Relaxed structures from a DFT study of an O vacancy in amorphous In-Zn oxide (In:Zn = 2:1)

They can include metastable forms and reference structures, such as a clean host or a free molecule. Learned potentials proposed many of the starting structures, and made any amorphous part.

A periodic cell (In48O95Zn24, charge +2), relaxed in r2SCAN:
167
Lattice="13.0018 0 0 0 13.0018 0 0 0 13.0018" pbc="T T T"
O 6.833 5.243 0.036
O 4.627 7.387 0.322
In 8.894 4.801 0.383
Zn 2.632 2.796 0.582
Zn 12.605 4.078 0.621
In 5.643 3.489 0.8
O 9.329 0.407 0.886
O 2.155 6.236 0.991
O 4.366 1.745 1.227
O 7.613 2.845 1.196
Zn 0.254 6.802 1.209
Zn 6.012 6.408 1.349
In 2.88 8.27 1.391
O 10.879 3.379 1.484
In 10.982 1.357 1.688
Zn 9.907 10.124 1.692
O 11.931 10.709 1.661
O 0.128 0.899 1.79
O 4.661 9.491 1.94
In 7.69 12.548 1.879
Zn 4.511 11.38 2.085
O 12.792 5.248 2.169
O 9.128 5.232 2.414
O 2.262 3.166 2.548
O 5.031 4.865 2.47
O 7.003 7.505 2.541
O 0.945 8.229 2.455
O 10.437 8.438 2.54
O 3.03 12.448 2.574
In 2.884 5.222 2.666
Zn 12.575 12.272 2.773
O 8.88 11.175 2.901
In 3.463 1.435 3.121
In 8.413 3.111 3.087
O 5.994 12.201 3.112
Zn 0.698 2.124 3.235
O 3.502 7.301 3.184
In 12.27 9.234 3.155
In 11.142 4.689 3.253
In 8.953 7.183 3.343
O 8.176 0.984 3.442
O 11.189 0.455 3.636
In 5.344 8.243 3.561
Zn 6.357 1.187 4.014
O 0.25 10.995 4.018
O 4.949 2.401 4.141
O 10.013 3.267 4.365
O 12.693 3.298 4.41
In 1.841 7.88 4.434
In 2.261 11.771 4.388
O 1.805 0.942 4.492
In 5.521 4.426 4.507
O 2.793 9.762 4.518
In 9.541 12.384 4.482
O 7.5 4.06 4.689
O 2.283 5.658 4.746
O 10.364 6.053 4.756
O 8.447 8.309 4.998
O 12.768 8.387 5.035
O 5.525 6.61 5.074
In 6.299 11.386 5.068
O 5.639 9.36 5.363
In 11.296 2.182 5.609
In 0.852 4.492 5.654
O 4.247 11.886 5.668
O 6.466 0.451 5.756
O 10.887 10.971 5.844
Zn 11.408 7.202 5.929
In 9.149 4.553 5.985
O 8.17 11.156 6.002
O 9.759 0.796 6.067
Zn 9.462 9.505 6.086
In 12.946 10.36 6.053
In 6.922 7.734 6.269
In 3.751 9.91 6.374
O 4.828 4.359 6.53
In 3.929 6.28 6.451
O 2.691 7.976 6.471
O 1.472 11.767 6.451
In 1.482 0.883 6.597
O 1.718 2.992 6.692
O 12.91 6.031 6.744
Zn 4.725 0.377 6.845
O 10.937 3.86 6.926
O 12.384 1.025 7.13
In 7.892 1.075 7.137
O 7.974 6.013 7.076
O 10.398 8.137 7.357
In 10.879 12.467 7.372
O 8.063 3.159 7.543
O 0.239 9.227 7.737
O 3.18 1.067 7.906
In 6.439 4.663 7.934
In 1.158 7.361 7.878
O 7.707 8.873 7.907
O 2.671 5.583 8.059
O 5.295 7.055 8.096
Zn 7.973 10.924 8.073
O 6.141 0.357 8.241
In 3.115 3.41 8.154
O 4.587 10.237 8.266
O 8.987 12.586 8.291
In 11.974 5.008 8.396
In 8.831 7.042 8.848
O 11.548 11.222 8.87
Zn 12.505 1.949 8.989
O 5.091 3.412 9.031
In 11.569 8.986 8.978
O 0.278 3.684 9.21
Zn 5.367 11.81 9.205
In 6.12 8.828 9.345
O 10.216 5.411 9.442
O 12.647 6.91 9.513
O 2.329 8.19 9.456
In 9.015 3.603 9.605
O 7.551 5.099 9.65
In 3.713 6.634 9.629
O 10.676 2.141 9.704
Zn 3.263 9.859 9.69
Zn 9.503 0.588 9.847
In 5.946 1.702 9.816
O 6.939 10.817 9.783
In 2.653 0.725 10.043
O 0.523 0.637 10.059
O 7.951 1.832 10.138
In 0.199 11.537 10.051
O 2.741 2.879 10.221
O 2.315 11.433 10.194
O 10.126 8.155 10.259
O 4.665 0.121 10.49
O 7.446 7.66 10.532
O 12.819 9.532 10.69
O 4.62 8.937 10.807
Zn 1.107 4.112 10.941
O 4.848 5.618 10.924
Zn 4.348 3.713 11.028
O 2.062 5.925 11.083
In 1.046 7.775 11.127
Zn 6.728 5.934 11.203
In 11.159 6.394 11.229
O 8.951 12.646 11.357
Zn 11.108 2.805 11.585
Zn 7.484 11.443 11.586
O 12.031 4.556 11.788
O 5.8 2.304 11.891
O 9.23 3.372 11.896
In 8.848 8.557 11.925
O 2.554 0.442 12.283
O 0.264 11.713 12.276
In 8.065 1.574 12.366
In 2.377 11.249 12.356
O 11.427 1.048 12.48
Zn 3.479 5.962 12.505
O 9.52 6.636 12.538
In 4.762 0.426 12.639
In 0.483 0.855 12.589
O 12.482 7.6 12.615
Zn 10.34 12.254 12.572
O 0.939 2.943 12.687
O 1.882 9.225 12.746
O 7.344 9.817 12.676
O 10.193 10.193 12.701
In 5.336 9.307 12.777
In 12.334 9.791 12.769
O 3.85 4.1 12.921
O 4.363 11.293 12.994
O 6.781 12.858 12.989

A periodic cell (In48O95Zn24, charge +2), relaxed in HSE06:
167
Lattice="13.0018 0 0 0 13.0018 0 0 0 13.0018" pbc="T T T"
O 6.823 5.244 0.02
O 4.346 11.298 0.002
O 6.764 12.87 0.004
O 4.63 7.4 0.317
In 8.868 4.833 0.37
Zn 2.611 2.829 0.602
Zn 12.583 4.067 0.63
In 5.625 3.484 0.808
O 9.311 0.44 0.871
O 2.172 6.234 1.017
O 4.335 1.746 1.219
O 7.58 2.853 1.213
Zn 0.272 6.808 1.212
Zn 6.012 6.41 1.334
In 2.895 8.264 1.396
O 10.892 3.339 1.528
O 11.95 10.668 1.64
In 10.991 1.329 1.681
Zn 9.919 10.117 1.702
O 0.143 0.892 1.797
O 4.665 9.49 1.944
In 7.694 12.577 1.884
Zn 4.515 11.382 2.099
O 12.753 5.262 2.154
O 9.149 5.235 2.39
O 5.027 4.873 2.476
O 7.016 7.487 2.543
O 0.974 8.227 2.463
O 2.257 3.18 2.568
O 10.447 8.446 2.569
O 3.064 12.46 2.649
In 2.9 5.232 2.681
Zn 12.585 12.242 2.752
O 8.885 11.202 2.88
In 3.461 1.457 3.129
In 8.436 3.113 3.075
In 12.299 9.221 3.141
O 6.017 12.196 3.12
O 3.518 7.32 3.197
Zn 0.692 2.117 3.264
In 11.143 4.679 3.254
In 8.968 7.179 3.332
O 8.176 1.004 3.44
In 5.368 8.237 3.548
O 11.176 0.392 3.572
Zn 6.354 1.18 4.021
O 0.264 10.976 4.005
O 4.968 2.423 4.102
O 10.016 3.274 4.377
In 1.86 7.882 4.441
In 2.26 11.786 4.431
O 1.823 0.966 4.516
O 12.691 3.296 4.458
In 5.546 4.437 4.496
In 9.553 12.39 4.463
O 2.753 9.776 4.588
O 7.52 4.088 4.656
O 2.277 5.661 4.728
O 10.368 6.048 4.746
O 8.461 8.281 4.996
O 12.781 8.376 5.018
O 5.536 6.625 5.081
In 6.298 11.396 5.068
O 5.659 9.364 5.332
In 11.272 2.245 5.683
In 0.88 4.497 5.656
O 4.255 11.864 5.7
O 6.459 0.45 5.764
O 10.896 10.968 5.845
Zn 11.428 7.193 5.922
O 9.778 0.792 6.046
In 9.139 4.585 5.965
In 12.951 10.349 6.033
O 8.168 11.165 5.989
Zn 9.462 9.506 6.069
In 6.939 7.726 6.26
In 3.801 9.871 6.37
O 1.397 11.819 6.44
O 4.877 4.38 6.511
In 3.97 6.283 6.479
O 2.709 7.946 6.473
In 1.458 0.911 6.606
O 1.719 3.009 6.718
O 12.926 6.011 6.758
Zn 4.717 0.364 6.87
O 10.889 3.906 6.958
In 7.899 1.058 7.115
O 12.363 1.058 7.146
O 7.968 6.005 7.089
O 10.406 8.127 7.359
In 10.897 12.464 7.354
O 8.065 3.125 7.532
O 0.232 9.199 7.703
O 3.154 1.061 7.913
In 6.464 4.591 7.92
In 1.168 7.354 7.872
O 7.706 8.87 7.886
O 2.697 5.568 8.06
O 5.266 7.106 8.109
Zn 7.972 10.937 8.062
O 6.152 0.354 8.248
In 3.099 3.402 8.185
O 4.59 10.235 8.258
O 9.011 12.601 8.27
In 11.963 5.027 8.413
In 8.855 7.061 8.823
O 11.58 11.22 8.843
Zn 12.489 1.952 9.025
O 5.079 3.378 9.006
In 11.585 8.984 8.966
O 0.244 3.697 9.23
Zn 5.372 11.805 9.216
In 6.128 8.825 9.334
O 10.202 5.427 9.455
O 12.647 6.913 9.512
O 2.324 8.173 9.454
In 9.018 3.603 9.619
O 7.527 5.04 9.639
In 3.708 6.631 9.623
O 10.653 2.151 9.727
Zn 3.267 9.841 9.67
Zn 9.461 0.599 9.845
In 5.942 1.694 9.819
O 6.948 10.81 9.765
O 0.53 0.624 10.046
In 2.646 0.718 10.047
In 0.204 11.539 10.049
O 7.932 1.853 10.17
O 2.734 2.869 10.227
O 10.139 8.169 10.25
O 2.311 11.415 10.185
O 4.657 0.125 10.491
O 7.467 7.635 10.48
O 12.822 9.535 10.68
O 4.643 8.956 10.797
O 4.83 5.609 10.909
Zn 4.341 3.704 11.037
Zn 1.089 4.122 10.953
O 2.054 5.94 11.094
In 1.05 7.785 11.129
Zn 6.714 5.919 11.166
In 11.158 6.404 11.233
O 8.925 12.654 11.356
Zn 11.087 2.802 11.612
Zn 7.476 11.438 11.587
O 12.006 4.568 11.805
O 5.771 2.3 11.89
O 9.217 3.377 11.928
In 8.837 8.552 11.89
O 2.542 0.412 12.27
In 2.376 11.225 12.331
O 0.271 11.696 12.267
In 8.041 1.588 12.382
O 11.445 1.032 12.491
Zn 3.478 5.966 12.506
O 9.516 6.654 12.525
In 4.745 0.428 12.641
In 0.494 0.838 12.614
O 12.49 7.616 12.61
O 7.321 9.784 12.627
Zn 10.312 12.269 12.565
O 0.923 2.93 12.691
O 1.939 9.201 12.725
In 12.295 9.793 12.737
O 10.173 10.197 12.697
In 5.314 9.319 12.77
O 3.85 4.108 12.932

A periodic cell (In48O95Zn24, charge +2), relaxed in r2SCAN:
167
Lattice="13.0018 0 0 0 13.0018 0 0 0 13.0018" pbc="T T T"
O 3.796 3.969 0.001
O 6.785 5.275 0.037
O 6.805 12.921 0.007
In 8.824 4.769 0.3
O 4.631 7.332 0.266
Zn 2.613 2.635 0.702
Zn 12.474 3.851 0.681
In 5.628 3.456 0.812
O 7.622 2.873 1.012
O 2.207 6.091 1.063
Zn 0.312 6.635 1.229
O 9.773 12.262 1.186
O 4.459 1.669 1.345
Zn 5.957 6.438 1.344
In 2.918 8.141 1.396
O 10.756 3.146 1.595
O 12.09 10.582 1.715
O 0.041 0.757 1.806
In 10.824 1.065 1.753
O 4.688 9.432 1.845
Zn 10.054 10.4 1.848
In 7.774 12.408 1.848
Zn 4.577 11.352 1.984
O 12.731 5.1 2.132
O 9.148 5.193 2.363
O 5.059 4.748 2.493
O 1.007 8.07 2.502
O 10.39 8.55 2.518
O 3.1 12.37 2.571
O 2.336 3 2.676
In 2.943 5.073 2.737
O 8.751 1.074 2.751
In 8.542 3.113 2.897
O 6.848 7.084 2.945
Zn 12.596 12.19 2.942
O 6.123 11.951 2.953
Zn 0.682 1.961 3.244
O 3.63 7.187 3.18
In 12.323 9.093 3.17
In 3.584 1.299 3.285
In 11.166 4.54 3.309
In 9.069 7.141 3.305
O 8.931 11.188 3.468
In 5.196 8.545 3.676
O 11.334 0.505 3.853
O 0.364 10.827 4.046
In 6.037 5.405 4.226
In 2.34 11.617 4.346
O 12.711 3.253 4.389
O 3.121 9.627 4.4
O 1.703 0.732 4.474
O 9.954 3.195 4.478
O 7.375 3.858 4.472
In 1.936 7.804 4.45
In 9.336 12.99 4.473
O 10.387 5.984 4.713
O 2.33 5.611 4.76
O 8.697 8.355 4.936
O 4.513 1.764 5.048
In 6.359 11.739 5.022
Zn 6.231 2.455 5.1
O 12.815 8.267 5.059
Zn 9.305 10.127 5.148
O 7.278 0.756 5.243
O 5.478 7.103 5.296
O 5.853 9.638 5.362
In 0.892 4.434 5.631
O 4.315 11.953 5.647
In 11.416 2.144 5.683
O 10.984 10.865 5.921
In 9.185 4.487 6.017
Zn 11.387 7.129 5.965
O 5.221 4.544 6.066
In 12.979 10.239 6.084
In 7.16 7.997 6.22
O 8.045 11.273 6.2
O 9.882 0.851 6.285
In 3.884 9.947 6.364
O 1.642 11.533 6.433
In 3.952 6.189 6.475
O 2.738 7.96 6.476
In 1.442 0.701 6.566
O 1.629 2.859 6.643
Zn 4.409 0.638 6.654
O 12.976 5.944 6.751
O 7.964 6.021 6.9
O 10.984 3.814 6.984
O 12.435 0.878 7.227
In 7.957 1.002 7.245
O 8.01 3.175 7.423
In 10.874 12.316 7.4
O 10.55 7.606 7.611
O 0.234 9.152 7.801
O 5.969 0.424 7.885
In 6.365 4.78 7.858
In 1.185 7.313 7.861
O 2.97 0.988 8.02
O 2.647 5.484 8.022
O 7.756 8.78 8.04
Zn 8.013 10.811 8.098
O 5.264 6.857 8.231
O 4.61 10.177 8.287
In 2.651 3.329 8.37
In 12.023 4.985 8.426
O 9.005 12.505 8.393
O 4.874 3.457 8.773
In 8.894 6.927 8.844
Zn 12.511 1.857 9.034
In 11.562 8.849 9.018
O 11.496 11.109 8.974
Zn 5.407 11.838 9.032
O 0.4 3.596 9.204
In 6.131 8.767 9.392
In 8.987 3.557 9.486
O 10.259 5.261 9.52
O 2.36 8.073 9.475
In 5.751 1.76 9.557
O 7.557 5.12 9.559
O 12.717 6.763 9.588
O 10.663 2.095 9.694
In 3.699 6.475 9.654
Zn 3.256 9.777 9.676
O 6.914 10.839 9.787
Zn 9.51 0.56 9.877
O 7.802 1.791 9.864
In 2.606 0.573 10.117
In 0.172 11.418 10.105
O 0.458 0.552 10.201
O 2.298 11.335 10.238
O 10.146 8.022 10.318
O 4.703 0.11 10.396
O 2.709 2.729 10.391
O 7.441 7.635 10.625
O 12.857 9.401 10.723
O 4.612 8.877 10.806
O 4.839 5.47 10.976
Zn 4.281 3.62 11.083
Zn 1.024 4.005 11.091
O 2.07 5.785 11.125
In 1.072 7.661 11.136
Zn 6.702 5.909 11.164
In 11.179 6.291 11.275
O 8.879 12.818 11.475
Zn 11.008 2.691 11.599
Zn 7.454 11.479 11.581
O 5.729 2.284 11.778
O 9.131 3.337 11.764
O 12.007 4.399 11.827
In 8.899 8.531 11.954
In 7.826 1.666 12.137
O 0.251 11.614 12.307
O 2.56 0.358 12.352
In 2.373 11.163 12.409
Zn 10.388 12.064 12.381
O 11.291 0.966 12.538
Zn 3.479 5.836 12.545
In 4.756 0.403 12.624
In 0.395 0.74 12.637
O 9.554 6.585 12.597
O 10.298 10.059 12.59
O 12.542 7.451 12.652
In 5.365 9.273 12.719
O 7.371 9.839 12.69
O 0.907 2.804 12.801
O 1.904 9.136 12.792
In 12.37 9.647 12.814
O 4.404 11.262 12.925

A periodic cell (In48O95Zn24, charge +2), relaxed in HSE06:
167
Lattice="13.0018 0 0 0 13.0018 0 0 0 13.0018" pbc="T T T"
O 3.797 3.974 0.009
O 6.77 5.271 0.022
O 6.789 12.938 0.02
In 8.794 4.805 0.285
O 4.633 7.347 0.273
Zn 2.59 2.667 0.716
Zn 12.457 3.852 0.68
In 5.607 3.444 0.83
O 7.593 2.881 1.02
O 2.22 6.097 1.089
Zn 0.324 6.648 1.236
O 9.758 12.268 1.202
O 4.433 1.664 1.347
Zn 5.949 6.422 1.342
In 2.926 8.143 1.406
O 10.759 3.125 1.638
In 10.843 1.057 1.747
O 12.093 10.565 1.697
O 0.061 0.759 1.795
O 4.691 9.427 1.859
Zn 10.059 10.406 1.871
In 7.769 12.449 1.853
Zn 4.574 11.349 2.012
O 12.699 5.114 2.116
O 9.164 5.204 2.339
O 5.043 4.754 2.501
O 1.025 8.078 2.51
O 10.407 8.555 2.544
O 3.113 12.364 2.641
O 8.753 1.094 2.749
O 2.328 3.013 2.686
In 2.941 5.084 2.755
In 8.584 3.134 2.865
O 6.86 7.057 2.945
Zn 12.62 12.182 2.918
O 6.152 11.927 2.952
O 3.635 7.204 3.196
In 12.347 9.097 3.161
In 3.555 1.305 3.287
Zn 0.665 1.959 3.269
In 11.178 4.544 3.321
In 9.092 7.139 3.304
O 8.945 11.204 3.483
In 5.245 8.498 3.646
O 11.348 0.503 3.814
O 0.365 10.825 4.041
In 6.029 5.375 4.237
In 9.374 -0.001 4.439
O 12.705 3.268 4.426
O 7.353 3.822 4.416
O 3.085 9.639 4.448
In 2.332 11.625 4.4
O 1.704 0.753 4.495
O 9.948 3.219 4.491
In 1.947 7.812 4.459
O 2.302 5.62 4.739
O 10.395 5.984 4.707
O 8.701 8.35 4.922
O 4.539 1.734 5.019
Zn 6.277 2.362 4.999
O 12.825 8.272 5.048
In 6.373 11.708 5.011
O 7.307 0.7 5.228
Zn 9.302 10.133 5.154
O 5.51 7.087 5.297
O 5.87 9.608 5.311
In 0.906 4.445 5.649
In 11.397 2.184 5.717
O 4.341 11.919 5.676
O 10.989 10.872 5.934
In 9.191 4.492 6.028
Zn 11.402 7.129 5.97
O 5.213 4.566 6.08
In 12.971 10.24 6.077
In 7.189 7.977 6.208
O 8.017 11.229 6.219
O 9.893 0.841 6.253
In 3.958 9.899 6.34
O 1.559 11.595 6.437
In 3.984 6.208 6.505
O 2.756 7.935 6.482
Zn 4.415 0.626 6.647
In 1.415 0.732 6.577
O 1.636 2.878 6.662
O 12.985 5.938 6.773
O 7.97 5.998 6.89
O 10.971 3.842 7
O 12.413 0.917 7.232
In 7.967 0.992 7.214
O 8.027 3.152 7.425
In 10.888 12.325 7.394
O 10.55 7.601 7.619
In 6.375 4.752 7.847
O 0.226 9.125 7.774
O 5.989 0.432 7.882
In 1.196 7.311 7.861
O 2.964 0.987 8.008
O 2.657 5.472 8.022
O 7.739 8.749 8.032
Zn 8.013 10.808 8.104
O 5.252 6.849 8.252
O 4.62 10.159 8.269
In 2.681 3.325 8.366
In 12.016 5 8.444
O 9.023 12.528 8.372
O 4.89 3.438 8.769
In 8.899 6.93 8.848
O 11.53 11.109 8.947
In 11.576 8.84 9.013
Zn 5.411 11.832 9.021
Zn 12.498 1.869 9.057
O 0.374 3.61 9.215
In 6.137 8.76 9.396
In 8.984 3.564 9.499
O 7.554 5.109 9.537
O 10.252 5.27 9.53
O 2.361 8.057 9.479
In 5.752 1.748 9.555
O 12.713 6.771 9.599
O 10.64 2.107 9.712
In 3.68 6.453 9.65
Zn 3.264 9.765 9.655
O 6.923 10.839 9.773
Zn 9.463 0.579 9.878
O 7.784 1.821 9.902
In 2.605 0.571 10.105
In 0.179 11.421 10.101
O 0.465 0.544 10.193
O 2.296 11.326 10.223
O 10.154 8.034 10.315
O 4.697 0.11 10.384
O 2.712 2.724 10.368
O 7.457 7.619 10.598
O 12.861 9.407 10.718
O 4.637 8.918 10.806
O 4.818 5.466 10.97
Zn 4.273 3.611 11.096
Zn 1.006 4.019 11.088
O 2.06 5.802 11.14
Zn 6.682 5.904 11.138
In 1.071 7.673 11.141
In 11.177 6.305 11.28
O 8.855 12.84 11.487
Zn 10.983 2.696 11.613
Zn 7.446 11.48 11.585
O 5.703 2.271 11.785
O 9.112 3.348 11.79
O 11.984 4.413 11.839
In 8.891 8.533 11.933
In 7.796 1.686 12.146
O 2.555 0.339 12.328
O 0.262 11.606 12.296
In 2.375 11.148 12.38
Zn 10.355 12.076 12.393
In 4.739 0.403 12.626
In 0.403 0.732 12.634
O 11.303 0.966 12.551
Zn 3.476 5.842 12.553
O 9.547 6.602 12.585
O 10.279 10.067 12.575
O 12.546 7.473 12.652
In 5.345 9.287 12.727
O 7.351 9.817 12.654
O 0.893 2.798 12.792
O 1.949 9.126 12.78
In 12.336 9.657 12.789
O 4.386 11.271 12.947

A periodic cell (In48O95Zn24, charge +2), relaxed in r2SCAN:
167
Lattice="13.0018 0 0 0 13.0018 0 0 0 13.0018" pbc="T T T"
O 3.782 3.975 0.041
O 6.814 12.967 0.04
O 6.769 5.27 0.076
In 8.81 4.806 0.323
O 4.637 7.316 0.271
Zn 2.615 2.617 0.732
Zn 12.484 3.849 0.695
In 5.619 3.456 0.841
O 7.621 2.906 1.025
O 2.217 6.097 1.07
Zn 0.329 6.632 1.232
O 4.449 1.67 1.347
O 9.764 12.115 1.313
Zn 5.94 6.43 1.384
In 2.951 8.153 1.38
O 10.776 3.135 1.611
Zn 10.114 10.24 1.62
O 12.141 10.549 1.704
O 0.046 0.742 1.833
In 10.826 1.046 1.778
O 4.746 9.409 1.826
In 7.733 12.343 1.887
Zn 4.563 11.321 1.952
O 12.745 5.101 2.146
O 9.166 5.204 2.382
O 5.08 4.746 2.532
O 1.02 8.075 2.5
O 3.062 12.346 2.532
O 10.371 8.577 2.566
O 8.766 1.087 2.678
O 2.368 2.981 2.704
In 2.959 5.06 2.735
In 8.551 3.125 2.896
O 5.983 12.148 2.94
Zn 12.601 12.174 2.948
O 6.866 7.074 2.975
O 3.645 7.18 3.172
In 12.339 9.095 3.188
In 3.645 1.238 3.29
Zn 0.727 1.945 3.261
In 11.184 4.518 3.321
In 9.066 7.145 3.366
In 5.206 8.534 3.672
O 8.514 11.357 3.765
O 11.325 0.488 3.871
O 0.36 10.827 4.067
In 6.066 5.409 4.266
In 2.355 11.603 4.33
O 12.73 3.238 4.397
In 1.962 7.804 4.439
O 3.143 9.622 4.388
In 9.311 0.133 4.481
O 1.725 0.707 4.49
O 9.968 3.152 4.485
O 7.401 3.85 4.498
O 10.399 5.969 4.72
O 2.353 5.606 4.762
O 8.712 8.389 4.984
In 6.48 11.707 4.963
O 4.507 1.778 5.069
Zn 6.221 2.473 5.14
O 12.843 8.265 5.068
O 7.297 0.788 5.312
O 5.491 7.111 5.328
O 5.873 9.638 5.332
Zn 9.268 10.188 5.254
In 0.925 4.42 5.631
O 4.378 11.952 5.613
In 11.459 2.129 5.714
Zn 11.429 7.109 5.941
O 10.987 10.881 5.935
In 9.191 4.442 6.021
O 5.25 4.545 6.096
In 12.984 10.248 6.101
O 9.888 0.874 6.339
In 7.151 8.068 6.257
In 3.916 9.983 6.347
O 7.958 11.15 6.415
O 1.689 11.502 6.434
In 3.954 6.186 6.474
O 2.747 7.962 6.471
Zn 4.46 0.6 6.649
In 1.471 0.673 6.578
O 1.613 2.835 6.66
O 12.99 5.93 6.752
O 7.981 6.012 6.86
O 11.013 3.81 6.975
O 12.455 0.844 7.248
In 7.959 1.012 7.318
In 10.848 12.309 7.43
O 8.025 3.211 7.503
O 10.597 7.657 7.562
In 1.174 7.334 7.825
O 0.222 9.168 7.823
O 5.979 0.421 7.938
In 6.378 4.825 7.903
O 2.999 0.979 8.026
O 2.635 5.448 7.994
O 7.711 8.649 8.184
O 5.242 6.837 8.272
O 4.626 10.167 8.287
Zn 7.972 10.816 8.27
In 2.682 3.297 8.363
In 12.067 4.945 8.431
O 9.011 12.532 8.469
In 8.986 6.877 8.686
O 4.905 3.471 8.787
In 11.539 8.855 9.047
O 11.474 11.1 9.004
Zn 12.51 1.838 9.052
Zn 5.399 11.82 9.077
O 0.422 3.567 9.22
In 8.969 3.6 9.548
O 10.29 5.249 9.49
O 2.345 8.03 9.453
In 6.057 8.726 9.473
In 5.744 1.762 9.591
O 7.6 5.311 9.6
In 3.652 6.402 9.645
O 12.672 6.76 9.597
Zn 3.203 9.763 9.616
O 10.675 2.124 9.74
Zn 9.528 0.594 9.938
O 7.8 1.829 9.914
O 6.891 10.817 9.904
In 2.606 0.566 10.126
In 0.163 11.418 10.114
O 0.453 0.549 10.227
O 2.286 11.337 10.197
O 10.001 8.01 10.27
O 4.704 0.107 10.42
O 2.727 2.719 10.393
O 12.862 9.381 10.709
O 4.502 8.963 10.841
O 4.826 5.452 10.982
Zn 4.275 3.606 11.129
Zn 1.025 3.968 11.107
O 2.059 5.753 11.125
In 1.058 7.622 11.114
Zn 6.663 5.973 11.235
O 7.032 7.885 11.2
In 11.155 6.286 11.27
O 8.899 12.851 11.541
Zn 11.009 2.681 11.647
Zn 7.448 11.526 11.668
O 5.721 2.293 11.802
O 9.137 3.371 11.79
O 12.006 4.394 11.841
In 8.879 8.574 11.997
In 7.822 1.696 12.181
O 0.305 11.599 12.302
O 2.573 0.338 12.35
In 2.448 11.129 12.362
O 10.392 10.034 12.549
Zn 10.378 12.058 12.452
In 4.761 0.387 12.648
O 11.288 0.933 12.6
Zn 3.477 5.835 12.551
O 9.549 6.608 12.594
O 12.544 7.423 12.642
In 0.415 0.707 12.671
In 5.537 9.18 12.662
O 0.909 2.78 12.818
O 1.857 9.135 12.804
In 12.501 9.631 12.82
O 7.487 9.998 12.924
O 4.459 11.239 12.907

A periodic cell (In48O95Zn24, charge +2), relaxed in HSE06:
167
Lattice="13.0018 0 0 0 13.0018 0 0 0 13.0018" pbc="T T T"
O 3.786 3.976 0.047
O 6.752 5.259 0.067
O 6.802 12.976 0.053
In 8.782 4.833 0.31
O 4.637 7.334 0.274
Zn 2.593 2.647 0.744
Zn 12.466 3.849 0.695
In 5.601 3.443 0.861
O 7.593 2.906 1.039
O 2.232 6.104 1.094
Zn 0.34 6.641 1.237
O 9.752 12.113 1.323
O 4.426 1.665 1.354
Zn 5.931 6.415 1.38
In 2.952 8.157 1.389
Zn 10.127 10.23 1.609
O 10.782 3.115 1.654
O 12.152 10.528 1.686
O 0.063 0.742 1.824
In 10.843 1.037 1.778
O 4.737 9.407 1.839
In 7.741 12.383 1.899
Zn 4.555 11.323 1.981
O 12.716 5.112 2.131
O 9.177 5.21 2.359
O 5.063 4.753 2.541
O 1.037 8.076 2.511
O 10.392 8.577 2.584
O 3.073 12.345 2.607
O 8.778 1.102 2.684
O 2.353 2.998 2.712
In 2.956 5.074 2.754
In 8.588 3.141 2.872
O 6.018 12.107 2.941
Zn 12.621 12.164 2.926
O 6.876 7.05 2.974
O 3.649 7.199 3.186
In 12.362 9.096 3.18
In 3.605 1.255 3.297
Zn 0.705 1.946 3.285
In 11.194 4.523 3.331
In 9.088 7.141 3.358
In 5.247 8.495 3.644
O 11.337 0.48 3.836
O 8.539 11.37 3.773
O 0.365 10.821 4.061
In 6.058 5.386 4.276
O 12.725 3.255 4.436
In 1.973 7.814 4.449
O 3.116 9.635 4.438
In 2.347 11.614 4.389
In 9.347 0.129 4.462
O 1.725 0.732 4.511
O 9.963 3.179 4.498
O 7.383 3.824 4.453
O 2.33 5.615 4.746
O 10.406 5.97 4.708
O 4.53 1.754 5.044
O 8.722 8.378 4.969
In 6.504 11.685 4.953
Zn 6.262 2.392 5.053
O 12.852 8.27 5.059
O 7.323 0.744 5.304
O 5.521 7.101 5.329
O 5.898 9.612 5.281
Zn 9.274 10.186 5.251
O 4.402 11.921 5.642
In 11.439 2.175 5.748
In 0.942 4.432 5.651
Zn 11.441 7.109 5.943
O 10.993 10.892 5.946
In 9.189 4.449 6.028
O 5.245 4.57 6.111
In 12.974 10.249 6.094
In 7.181 8.053 6.241
O 9.899 0.873 6.312
In 4 9.941 6.322
O 7.942 11.107 6.416
O 1.601 11.569 6.44
In 3.985 6.203 6.502
O 2.765 7.938 6.476
Zn 4.464 0.589 6.646
In 1.443 0.707 6.591
O 1.627 2.857 6.677
O 0.001 5.926 6.773
O 7.99 5.993 6.859
O 10.995 3.843 6.99
O 12.435 0.89 7.252
In 7.969 1.015 7.292
In 10.868 12.325 7.423
O 8.037 3.193 7.506
O 10.599 7.641 7.571
In 1.189 7.335 7.819
O 0.215 9.142 7.795
O 5.999 0.43 7.938
In 6.384 4.807 7.898
O 2.992 0.98 8.017
O 2.648 5.436 7.992
O 7.696 8.614 8.171
O 5.229 6.822 8.293
O 4.633 10.15 8.271
Zn 7.982 10.825 8.268
In 2.716 3.292 8.357
In 12.057 4.964 8.445
O 9.029 12.557 8.441
In 8.987 6.874 8.692
O 4.921 3.454 8.789
In 11.551 8.845 9.038
O 11.506 11.101 8.973
Zn 12.496 1.853 9.077
Zn 5.402 11.816 9.072
O 0.393 3.584 9.229
O 10.281 5.254 9.503
O 2.347 8.016 9.458
In 6.065 8.725 9.474
In 5.747 1.749 9.592
In 8.965 3.604 9.56
O 7.598 5.292 9.582
In 3.634 6.379 9.642
O 12.663 6.766 9.611
Zn 3.209 9.754 9.598
O 10.651 2.13 9.756
Zn 9.483 0.608 9.94
O 7.784 1.852 9.948
O 6.903 10.822 9.886
In 2.603 0.567 10.118
In 0.168 11.421 10.108
O 0.459 0.542 10.216
O 2.283 11.33 10.189
O 10.008 8.018 10.259
O 4.695 0.108 10.411
O 2.726 2.716 10.37
O 12.865 9.386 10.699
O 4.53 9.016 10.84
O 4.802 5.446 10.979
Zn 4.266 3.595 11.14
Zn 1.004 3.98 11.101
O 2.049 5.768 11.137
In 1.049 7.626 11.109
O 7.05 7.858 11.149
Zn 6.641 5.963 11.214
In 11.152 6.293 11.275
O 8.882 12.866 11.552
Zn 10.983 2.684 11.658
Zn 7.441 11.528 11.673
O 5.698 2.276 11.81
O 9.115 3.377 11.815
O 11.982 4.404 11.852
In 8.868 8.566 11.967
In 7.794 1.709 12.192
O 2.567 0.324 12.331
In 2.444 11.122 12.339
O 0.307 11.598 12.286
O 10.379 10.028 12.546
Zn 10.355 12.065 12.463
O 11.296 0.933 12.614
Zn 3.474 5.838 12.558
O 9.541 6.617 12.579
O 12.549 7.437 12.638
In 4.746 0.388 12.653
In 0.418 0.702 12.669
In 5.509 9.199 12.67
O 0.895 2.775 12.809
O 1.871 9.138 12.804
In 12.49 9.636 12.797
O 7.463 9.963 12.877
O 4.433 11.254 12.932
